Relaxed crystal structures

SrGd2Al2O7 (I4/mmm), relaxed in r2SCAN:
{"group": "I4/mmm", "cell": {"a": 3.707, "c": 19.73}, "sites": [["Sr", "2a", 0, 0, 0], ["Gd", "4e", 0, 0, 0.1815], ["Al", "4e", 0, 0, 0.4054], ["O", "2b", 0, 0, 0.5], ["O", "4e", 0, 0, 0.2964], ["O", "8g", 0, 0.5, 0.104]]}

WRe3AlB4 (Imm2), relaxed in r2SCAN:
{"group": "Imm2", "cell": {"a": 3.055, "b": 3.025, "c": 20.272}, "sites": [["Al", "2a", 0, 0, 0], ["Re", "2a", 0, 0, 0.5784], ["Re", "2a", 0, 0, 0.4216], ["B", "2a", 0, 0, 0.1157], ["B", "2a", 0, 0, 0.8842], ["B", "2b", 0, 0.5, 0.1684], ["B", "2b", 0, 0.5, 0.8322], ["W", "2b", 0, 0.5, 0.2976], ["Re", "2b", 0, 0.5, 0.7014]]}

Re3BeAlSi4 (Imm2), relaxed in r2SCAN:
{"group": "Imm2", "cell": {"a": 9.417, "b": 3.13, "c": 7.748}, "sites": [["Re", "2a", 0, 0, 0], ["Re", "4c", 0.3258, 0, 0.003], ["Al", "2a", 0, 0, 0.3436], ["Be", "2a", 0, 0, 0.6582], ["Si", "4c", 0.3428, 0, 0.3286], ["Si", "4c", 0.3318, 0, 0.6666]]}

Tc3BeAlSi4 (Imm2), relaxed in r2SCAN:
{"group": "Imm2", "cell": {"a": 9.349, "b": 3.109, "c": 7.769}, "sites": [["Tc", "2a", 0, 0, 0], ["Tc", "4c", 0.3253, 0, 0.0029], ["Al", "2a", 0, 0, 0.3444], ["Be", "2a", 0, 0, 0.6586], ["Si", "4c", 0.343, 0, 0.3289], ["Si", "4c", 0.3314, 0, 0.6654]]}

VW2AlC2 (P63/mmc), relaxed in r2SCAN:
{"group": "P6_3/mmc", "cell": {"a": 2.956, "c": 18.669}, "sites": [["V", "2a", 0, 0, 0], ["Al", "2b", 0, 0, 0.25], ["W", "4f", "1/3", "2/3", 0.1309], ["C", "4f", "1/3", "2/3", 0.5651]]}

Re3BeAlSi4 (Cm), relaxed in r2SCAN:
{"group": "Cm", "cell": {"a": 13.282, "b": 4.421, "c": 4.47, "beta": 119.58}, "sites": [["Re", "2a", 0, 0, 0], ["Re", "2a", 0.335, 0, -0.0048], ["Re", "2a", 0.6725, 0, 0.0144], ["Al", "2a", 0.1111, 0, 0.6617], ["Be", "2a", 0.4515, 0, 0.673], ["Si", "2a", 0.7799, 0, 0.673], ["Si", "2a", 0.2298, 0, 0.3301], ["Si", "2a", 0.5487, 0, 0.3106], ["Si", "2a", 0.8925, 0, 0.3415]]}

IrBeAl (P4/nmm), relaxed in r2SCAN:
{"group": "P4/nmm", "origin": 2, "cell": {"a": 2.958, "c": 8.302}, "sites": [["Ir", "2c", 0.25, 0.25, 0.2817], ["Al", "2c", 0.25, 0.25, 0.8916], ["Be", "2c", 0.25, 0.25, 0.5664]]}

W2ReAlSi5 (I4mm), relaxed in r2SCAN:
{"group": "I4mm", "cell": {"a": 3.203, "c": 23.586}, "sites": [["Re", "2a", 0, 0, 0], ["Al", "2a", 0, 0, 0.5598], ["W", "2a", 0, 0, 0.6728], ["W", "2a", 0, 0, 0.3387], ["Si", "2a", 0, 0, 0.1173], ["Si", "2a", 0, 0, 0.227], ["Si", "2a", 0, 0, 0.783], ["Si", "2a", 0, 0, 0.8922], ["Si", "2a", 0, 0, 0.4493]]}

Re3BeAlSi4 (Cm), relaxed in HSE06:
{"group": "Cm", "cell": {"a": 13.247, "b": 4.41, "c": 4.463, "beta": 119.55}, "sites": [["Re", "2a", 0, 0, 0], ["Re", "2a", 0.3349, 0, -0.0049], ["Re", "2a", 0.6726, 0, 0.0143], ["Al", "2a", 0.1111, 0, 0.6618], ["Be", "2a", 0.4515, 0, 0.6735], ["Si", "2a", 0.78, 0, 0.6735], ["Si", "2a", 0.2297, 0, 0.329], ["Si", "2a", 0.5484, 0, 0.3091], ["Si", "2a", 0.8924, 0, 0.341]]}

Re3BeAlSi4 (Cm), relaxed in r2SCAN:
{"group": "Cm", "cell": {"a": 12.197, "b": 3.129, "c": 12.15, "beta": 100.52}, "sites": [["Re", "2a", 0, 0, 0], ["Re", "2a", 0.1477, 0, 0.8236], ["Re", "2a", 0.3229, 0, 0.6622], ["Re", "2a", 0.489, 0, 0.4989], ["Re", "2a", 0.6511, 0, 0.3258], ["Re", "2a", 0.8246, 0, 0.1598], ["Be", "2a", 0.1523, 0, 0.4922], ["Be", "2a", 0.3323, 0, 0.0042], ["Al", "2a", 0.323, 0, 0.331], ["Al", "2a", 0.819, 0, 0.8421], ["Si", "2a", 0.1604, 0, 0.1631], ["Si", "2a", 0.4868, 0, 0.16], ["Si", "2a", 0.4872, 0, 0.8339], ["Si", "2a", 0.6596, 0, 0.6548], ["Si", "2a", 0.668, 0, 0.9912], ["Si", "2a", 0.8145, 0, 0.4997], ["Si", "2a", 0.9885, 0, 0.6611], ["Si", "2a", 0.9944, 0, 0.3359]]}

Re3BeAlSi4 (Cm), relaxed in r2SCAN:
{"group": "Cm", "cell": {"a": 12.134, "b": 3.128, "c": 7.796, "beta": 129.6}, "sites": [["Re", "2a", 0, 0, 0], ["Re", "2a", 0.3236, 0, 0.2967], ["Re", "2a", 0.662, 0, 0.6486], ["Al", "2a", -0.021, 0, 0.6414], ["Be", "2a", 0.3266, 0, 0.664], ["Si", "2a", 0.3268, 0, -0.0278], ["Si", "2a", 0.6758, 0, 0.3365], ["Si", "2a", -0.0012, 0, 0.3228], ["Si", "2a", 0.6544, 0, 0.9752]]}

Re3BeAlSi4 (P1), relaxed in r2SCAN:
{"group": "P1", "cell": {"a": 4.515, "b": 4.514, "c": 6.478, "alpha": 90.83, "beta": 89.21, "gamma": 120.46}, "sites": [["Re", "1a", 0.5, 0, 0.5], ["Re", "1a", -0.0022, 0.5072, 0.155], ["Re", "1a", 0.5043, 0.5074, 0.8306], ["Al", "1a", 0.1701, 0.3254, 0.4803], ["Si", "1a", 0.8378, 0.6677, 0.4927], ["Be", "1a", 0.3334, 0.1665, 0.1567], ["Si", "1a", 0.6721, 0.8386, 0.1663], ["Si", "1a", 0.169, 0.8527, 0.8375], ["Si", "1a", 0.8413, 0.1704, 0.8302]]}
